Relaxed surfaces of AuAlTe2 (I-42d)

Miller indices refer to the conventional cell with roughly a = 6.2 Å, c = 12.2 Å. A slab's termination, or an adsorbate's site, needn't be the most stable one. Unless it was free, the lattice is the bulk crystal's, which may come from another functional.

A (101) slab (6 Al, 6 Au and 12 Te atoms), relaxed in r2SCAN+rVV10 with the first 10 atoms held:
24
Lattice="6.2316 0 0 -3.1158 6.8435 0 0 0 30.1397" pbc="T T F"
Te 1.558 6.108 11.913
Au 3.116 4.006 12.678
Te 1.478 1.941 13.372
Au 0 6.719 14.065
Te -1.558 4.617 14.83
Al 0 2.588 15.452
Te 4.754 0.522 16.146
Al 3.116 5.3 16.839
Te 1.558 3.271 17.461
Au 3.116 1.169 18.227
Te 1.034 4.712 7.459
Au 2.909 6.306 8.261
Au 2.851 3.449 8.927
Te 1.753 0.769 9.32
Al 0.121 5.437 9.791
Te -1.388 3.402 10.644
Al 0.037 1.245 11.266
Te -1.598 5.864 18.927
Au 0.5 3.826 19.898
Te 4.749 1.937 20.25
Al 3.111 6.656 20.968
Al 2.376 2.508 21.221
Te 1.608 4.85 22.096
Te 1.586 0.664 22.778

A (110) slab (6 Al, 6 Au and 12 Te atoms), relaxed in r2SCAN+rVV10 with the first 8 atoms held:
24
Lattice="7.5194 0 0 -2.3551 7.1411 0 0 0 25.3897" pbc="T T F"
Te 3.783 2.632 11.536
Al 3.76 0 11.593
Au -1.178 3.571 11.593
Te -1.087 6.295 11.65
Te 2.672 6.295 13.74
Al 0 0 13.796
Au 2.582 3.571 13.796
Te 0.023 2.632 13.853
Te -1.043 6.259 6.651
Te 3.84 2.955 7.249
Au 3.383 0.343 7.782
Al 5.999 4.201 8.134
Au -2.061 6.555 9.105
Te 0.071 2.518 9.336
Al 2.487 3.533 9.399
Te 2.655 6.179 9.511
Te -1.105 6.179 15.879
Al 6.247 3.533 15.99
Te 3.831 2.518 16.053
Au 1.699 6.555 16.285
Al 2.24 4.201 17.256
Au 7.142 0.343 17.608
Te 0.08 2.955 18.14
Te 2.716 6.259 18.738

A (101) slab (12 Al, 12 Au and 24 Te atoms), relaxed in r2SCAN+rVV10 with the first 22 atoms held:
48
Lattice="6.2316 0 0 0 13.687 0 0 0 30.9048" pbc="T T F"
Te 1.558 6.108 11.913
Te 4.674 12.952 11.913
Au 3.116 4.006 12.678
Au 0 10.85 12.678
Te 1.478 1.941 13.372
Te 4.593 8.784 13.372
Au 0 6.719 14.065
Au 3.116 13.562 14.065
Te 4.674 4.617 14.83
Te 1.558 11.46 14.83
Al 0 2.588 15.452
Al 3.116 9.431 15.452
Te 4.754 0.522 16.146
Te 1.638 7.366 16.146
Al 3.116 5.3 16.839
Al 0 12.144 16.839
Te 1.558 3.271 17.461
Te 4.674 10.115 17.461
Au 3.116 1.169 18.227
Au 0 8.013 18.227
Te 4.593 5.947 18.92
Te 1.478 12.791 18.92
Te 1.237 4.96 7.54
Te 4.125 11.417 7.553
Au 6.11 12.806 8.468
Au 3.017 3.829 8.987
Au 5.777 9.929 9.089
Te 4.61 7.432 9.188
Te 1.747 0.741 9.267
Al 0.114 5.506 9.739
Al 3.157 12.244 9.804
Te 4.919 3.425 10.712
Te 1.685 10.192 10.67
Al 0.054 1.22 11.204
Al 3.157 8.069 11.222
Au 0.372 3.927 19.772
Au 3.333 10.67 19.765
Te 4.706 1.956 20.309
Te 1.624 8.69 20.41
Al 5.18 8.987 20.556
Al 2.22 2.517 20.902
Al 6.076 13.438 20.902
Al 3.049 6.537 20.997
Au 3.031 12.568 21.938
Te 1.51 4.763 22.077
Te 5.259 11.264 22.071
Te 4.727 7.5 22.633
Te 1.423 0.778 22.711

A (100) slab (8 Al, 8 Au and 16 Te atoms), relaxed in r2SCAN+rVV10 with the first 12 atoms held:
32
Lattice="6.2316 0 0 0 12.1861 0 0 0 26.7232" pbc="T T F"
Te 4.674 1.523 11.723
Te 1.478 4.57 11.804
Te 1.638 10.663 11.804
Te 4.674 7.616 11.884
Au 0 0 13.362
Au 3.116 3.047 13.362
Al 0 6.093 13.362
Al 3.116 9.14 13.362
Te 1.558 7.616 14.839
Te 4.754 4.57 14.92
Te 4.593 10.663 14.92
Te 1.558 1.523 15
Te 1.21 7.183 8.191
Au 3.086 2.819 8.545
Te 4.873 4.65 8.573
Te 4.521 10.6 8.701
Te 1.132 1.159 8.757
Al 2.848 8.778 9.279
Au 3.139 6.393 10.014
Au 0.49 9.054 10.029
Al 3.093 0.086 10.173
Al 6.154 3.093 10.195
Al 3.038 12.14 16.528
Al 6.209 2.961 16.55
Au 3.606 6.178 16.694
Au 0.023 8.839 16.71
Al 5.964 6.454 17.444
Te 4.247 1.887 17.966
Te 1.405 4.633 18.022
Au 6.202 0.228 18.178
Te 1.757 10.582 18.15
Te 4.326 8.05 18.532

A (102) slab (10 Al, 10 Au and 20 Te atoms), relaxed in r2SCAN+rVV10 with the first 8 atoms held:
40
Lattice="6.2316 0 0 0 17.4308 0 0 0 23.0856" pbc="T T F"
Te 4.754 2.081 11.543
Al 0 4.26 11.543
Au 0 8.617 11.543
Te 4.593 10.796 11.543
Au 0 12.975 11.543
Te 4.674 15.211 11.487
Al 0 17.333 11.543
Te 4.674 6.381 11.599
Te 4.502 2.287 6.528
Te 4.338 15.392 7.028
Te 4.887 6.707 7.224
Te 4.716 10.565 7.423
Au 5.692 0.155 7.829
Au 5.341 13.117 7.809
Al 5.169 4.214 8.086
Al 5.739 8.599 8.865
Au 3.773 2.139 9.079
Au 3.298 5.747 9.189
Te 1.275 3.984 9.312
Te 1.529 13.07 9.268
Al 3.107 15.24 9.27
Al 3.055 10.943 9.381
Te 1.626 0.012 9.451
Te 1.968 8.532 9.556
Te 1.968 13.061 13.529
Te 1.626 4.15 13.635
Al 3.055 10.65 13.704
Te 1.275 0.178 13.774
Al 3.107 6.353 13.816
Te 1.529 8.523 13.817
Au 3.298 15.846 13.896
Au 3.773 2.023 14.007
Al 5.739 12.994 14.221
Al 5.169 17.378 15
Au 5.692 4.006 15.257
Au 5.341 8.475 15.277
Te 4.716 11.028 15.662
Te 4.887 14.886 15.862
Te 4.338 6.2 16.057
Te 4.502 1.875 16.557
